Relaxed structures from a DFT study of one Ti atom on free-standing monolayer 1H-MoSe2 with one Mo vacancy

They can include metastable forms and reference structures, such as a clean host or a free molecule. Learned potentials proposed many of the starting structures, and made any amorphous part.

A slab (Mo26Se54Ti, net moment 2 μB), relaxed in r2SCAN+rVV10:
81
Lattice="14.8664 8.5831 0 -14.8664 8.5831 0 0 0 17" pbc="T T F"
Se -3.287 1.929 6.84
Se 3.325 1.928 6.84
Se -8.227 4.786 6.843
Se -4.932 4.794 6.839
Se -1.637 4.814 6.841
Se 1.676 4.814 6.842
Se 4.971 4.794 6.839
Se 8.266 4.786 6.843
Se -9.866 7.644 6.836
Se -6.579 7.649 6.839
Se 6.618 7.648 6.839
Se 9.905 7.644 6.836
Se -3.284 7.66 6.839
Se 0.02 7.665 6.841
Se 3.324 7.659 6.84
Se -8.243 10.511 6.844
Se -4.943 10.507 6.841
Se -1.633 10.516 6.841
Se 1.673 10.515 6.841
Se 4.982 10.507 6.841
Se 8.282 10.511 6.844
Se -3.319 13.35 6.824
Se 3.358 13.351 6.824
Se 0.019 1.964 6.855
Se -13.169 7.631 6.861
Se 13.209 7.631 6.862
Se 0.02 13.386 6.86
Ti 0.019 0.029 8.499
Mo -4.93 2.889 8.5
Mo -1.644 2.913 8.5
Mo 1.683 2.913 8.5
Mo 4.969 2.889 8.5
Mo -9.882 5.737 8.5
Mo -6.579 5.744 8.501
Mo 6.618 5.744 8.501
Mo 9.921 5.737 8.5
Mo -3.289 5.758 8.5
Mo 0.02 5.763 8.5
Mo 3.328 5.758 8.501
Mo -11.491 8.61 8.499
Mo -8.226 8.598 8.5
Mo -4.935 8.605 8.501
Mo -1.635 8.612 8.501
Mo 1.674 8.612 8.501
Mo 4.974 8.605 8.501
Mo 8.265 8.598 8.5
Mo 11.529 8.61 8.499
Mo -6.592 11.462 8.501
Mo -3.292 11.461 8.5
Mo 0.02 11.464 8.5
Mo 3.332 11.461 8.5
Mo 6.632 11.463 8.501
Mo -1.703 14.283 8.5
Mo 1.742 14.283 8.499
Se 0.019 1.963 10.144
Se -13.17 7.631 10.137
Se 13.209 7.631 10.137
Se 0.02 13.386 10.14
Se -3.286 1.928 10.159
Se 3.325 1.928 10.159
Se -8.228 4.786 10.158
Se -4.932 4.794 10.162
Se -1.637 4.813 10.159
Se 1.676 4.813 10.159
Se 4.971 4.794 10.162
Se 8.267 4.786 10.158
Se -9.867 7.645 10.164
Se -6.579 7.649 10.162
Se 6.619 7.649 10.162
Se 9.906 7.644 10.164
Se -3.284 7.659 10.162
Se 0.02 7.664 10.16
Se 3.324 7.659 10.162
Se -8.243 10.511 10.156
Se -4.943 10.508 10.16
Se -1.633 10.516 10.16
Se 1.673 10.516 10.16
Se 4.982 10.508 10.16
Se 8.282 10.511 10.156
Se -3.318 13.351 10.176
Se 3.357 13.351 10.176

A slab (Mo26Se54Ti), relaxed in r2SCAN+rVV10:
81
Lattice="14.8664 8.5831 0 -14.8664 8.5831 0 0 0 17" pbc="T T F"
Se -0.005 1.937 6.848
Se 3.31 1.912 6.83
Se -8.249 4.766 6.843
Se -4.953 4.768 6.841
Se -1.655 4.8 6.83
Se 1.657 4.779 6.842
Se 4.951 4.771 6.841
Se 8.247 4.762 6.844
Se -9.898 7.63 6.841
Se -6.601 7.624 6.838
Se -3.306 7.633 6.842
Se 0.001 7.638 6.841
Se 3.302 7.637 6.835
Se 6.598 7.628 6.841
Se 9.875 7.615 6.83
Se -8.26 10.486 6.843
Se -4.963 10.482 6.842
Se -1.654 10.492 6.84
Se 1.652 10.493 6.837
Se 4.96 10.488 6.84
Se 8.261 10.49 6.843
Se -3.336 13.328 6.828
Se 3.332 13.334 6.825
Se 1.674 16.195 6.847
Se -3.297 1.903 6.857
Se 13.185 7.613 6.872
Se -0.001 13.362 6.855
Ti 0.038 0.021 8.499
Mo -4.956 2.864 8.503
Mo -1.652 2.925 8.501
Mo 1.68 2.871 8.498
Mo 4.953 2.861 8.498
Mo -6.6 5.723 8.501
Mo -3.305 5.728 8.502
Mo -0.003 5.733 8.499
Mo 3.304 5.739 8.498
Mo 6.6 5.721 8.5
Mo 9.899 5.716 8.502
Mo -11.538 8.604 8.497
Mo -8.245 8.575 8.499
Mo -4.957 8.579 8.501
Mo -1.654 8.588 8.499
Mo 1.655 8.59 8.497
Mo 4.95 8.584 8.499
Mo 8.247 8.58 8.502
Mo 11.492 8.556 8.503
Mo -6.612 11.439 8.501
Mo -3.313 11.436 8.501
Mo 0.002 11.442 8.498
Mo 3.307 11.441 8.497
Mo 6.611 11.441 8.5
Mo -1.714 14.258 8.5
Mo 1.71 14.272 8.497
Mo 4.962 14.298 8.498
Se -3.295 1.903 10.147
Se 13.187 7.612 10.13
Se 0.001 13.361 10.143
Se 1.675 16.194 10.148
Se -0.003 1.937 10.151
Se 3.31 1.911 10.165
Se -8.252 4.766 10.157
Se -4.953 4.769 10.163
Se -1.652 4.801 10.171
Se 1.658 4.779 10.155
Se 4.949 4.77 10.156
Se 8.245 4.761 10.159
Se -9.9 7.63 10.155
Se -6.603 7.625 10.164
Se -3.304 7.634 10.16
Se 0.003 7.639 10.156
Se 3.301 7.637 10.161
Se 6.595 7.628 10.16
Se 9.875 7.615 10.175
Se -8.261 10.485 10.157
Se -4.963 10.483 10.16
Se -1.652 10.492 10.158
Se 1.652 10.493 10.158
Se 4.957 10.488 10.158
Se 8.259 10.49 10.161
Se -3.335 13.327 10.174
Se 3.331 13.334 10.169

A slab (Mo26Se54, net moment 2 μB), relaxed in r2SCAN+rVV10:
80
Lattice="14.8664 8.5831 0 -14.8664 8.5831 0 0 0 17" pbc="T T F"
Se 3.303 1.91 6.84
Se -8.258 4.767 6.845
Se -4.948 4.755 6.841
Se -1.643 4.8 6.83
Se 1.657 4.807 6.829
Se 4.953 4.773 6.842
Se -9.922 7.625 6.836
Se -6.614 7.619 6.841
Se -3.309 7.63 6.843
Se 0.001 7.646 6.841
Se 3.308 7.646 6.838
Se 6.604 7.632 6.843
Se 9.887 7.604 6.83
Se -8.265 10.482 6.842
Se -4.969 10.477 6.838
Se -1.658 10.489 6.842
Se 1.656 10.497 6.842
Se 4.961 10.499 6.841
Se 8.274 10.489 6.841
Se -6.623 13.34 6.841
Se -3.335 13.326 6.828
Se -0.004 13.348 6.839
Se 3.301 13.361 6.835
Se -3.254 1.877 6.862
Se 0.024 1.909 6.911
Se -13.293 7.673 6.908
Se -1.643 16.188 6.909
Mo -4.936 2.849 8.5
Mo -1.608 2.92 8.5
Mo 1.69 2.923 8.5
Mo 4.955 2.863 8.5
Mo -9.918 5.725 8.5
Mo -6.601 5.714 8.5
Mo -3.304 5.722 8.5
Mo 0.002 5.743 8.5
Mo 3.308 5.745 8.5
Mo 6.601 5.722 8.5
Mo 11.533 8.515 8.5
Mo -11.552 8.594 8.5
Mo -8.265 8.574 8.5
Mo -4.966 8.576 8.5
Mo -1.656 8.587 8.5
Mo 1.656 8.594 8.5
Mo 4.956 8.594 8.5
Mo 8.258 8.582 8.5
Mo -6.615 11.434 8.5
Mo -3.322 11.427 8.5
Mo -0.002 11.441 8.5
Mo 6.617 11.441 8.5
Mo 3.308 11.452 8.5
Mo -1.687 14.24 8.5
Mo -4.973 14.291 8.5
Mo 1.647 14.288 8.5
Se -3.254 1.877 10.139
Se 0.024 1.91 10.09
Se -1.642 16.189 10.09
Se 1.573 16.256 10.092
Se 3.303 1.91 10.161
Se -8.258 4.767 10.155
Se -4.948 4.755 10.159
Se -1.643 4.8 10.17
Se 1.657 4.807 10.172
Se 4.953 4.773 10.158
Se -9.922 7.625 10.165
Se -6.614 7.619 10.159
Se -3.309 7.63 10.157
Se 0.001 7.646 10.159
Se 3.308 7.646 10.162
Se 6.604 7.632 10.157
Se 9.887 7.604 10.17
Se -8.265 10.482 10.158
Se -4.969 10.477 10.162
Se -1.658 10.489 10.158
Se 1.655 10.497 10.158
Se 4.96 10.499 10.159
Se 8.274 10.489 10.159
Se -6.622 13.341 10.159
Se -3.335 13.326 10.172
Se -0.004 13.349 10.16
Se 3.301 13.361 10.164
